Relaxed crystal structures

CsLaCdTe3 (R3m), relaxed in r2SCAN:
{"group": "R3m", "cell": {"a": 4.712, "c": 38.388}, "sites": [["Cs", "3a", 0, 0, 0.5957], ["La", "3a", 0, 0, 0.3795], ["Cd", "3a", 0, 0, 0.8317], ["Te", "3a", 0, 0, -0.0005], ["Te", "3a", 0, 0, 0.7579], ["Te", "3a", 0, 0, 0.1907]]}

CsYCdTe3 (R3m), relaxed in r2SCAN:
{"group": "R3m", "cell": {"a": 4.572, "c": 38.239}, "sites": [["Cs", "3a", 0, 0, 0.5942], ["Y", "3a", 0, 0, 0.3769], ["Cd", "3a", 0, 0, 0.8266], ["Te", "3a", 0, 0, -0.0006], ["Te", "3a", 0, 0, 0.7528], ["Te", "3a", 0, 0, 0.188]]}

CsLuCd3Te5 (R3m), relaxed in r2SCAN:
{"group": "R3m", "cell": {"a": 4.555, "c": 61.544}, "sites": [["Cs", "3a", 0, 0, 0.954], ["Lu", "3a", 0, 0, 0.0267], ["Cd", "3a", 0, 0, 0.4317], ["Cd", "3a", 0, 0, 0.1607], ["Cd", "3a", 0, 0, 0.8894], ["Te", "3a", 0, 0, 0.6666], ["Te", "3a", 0, 0, 0.3856], ["Te", "3a", 0, 0, 0.1147], ["Te", "3a", 0, 0, 0.8436], ["Te", "3a", 0, 0, 0.5744]]}

CsCd2ScTe4 (P3m1), relaxed in r2SCAN:
{"group": "P3m1", "cell": {"a": 4.502, "c": 16.433}, "sites": [["Cs", "1c", "2/3", "1/3", 0.8298], ["Sc", "1b", "1/3", "2/3", 0.0937], ["Cd", "1c", "2/3", "1/3", 0.3564], ["Cd", "1a", 0, 0, 0.5911], ["Te", "1a", 0, 0, -0.0005], ["Te", "1c", "2/3", "1/3", 0.1843], ["Te", "1a", 0, 0, 0.4197], ["Te", "1b", "1/3", "2/3", 0.6597]]}
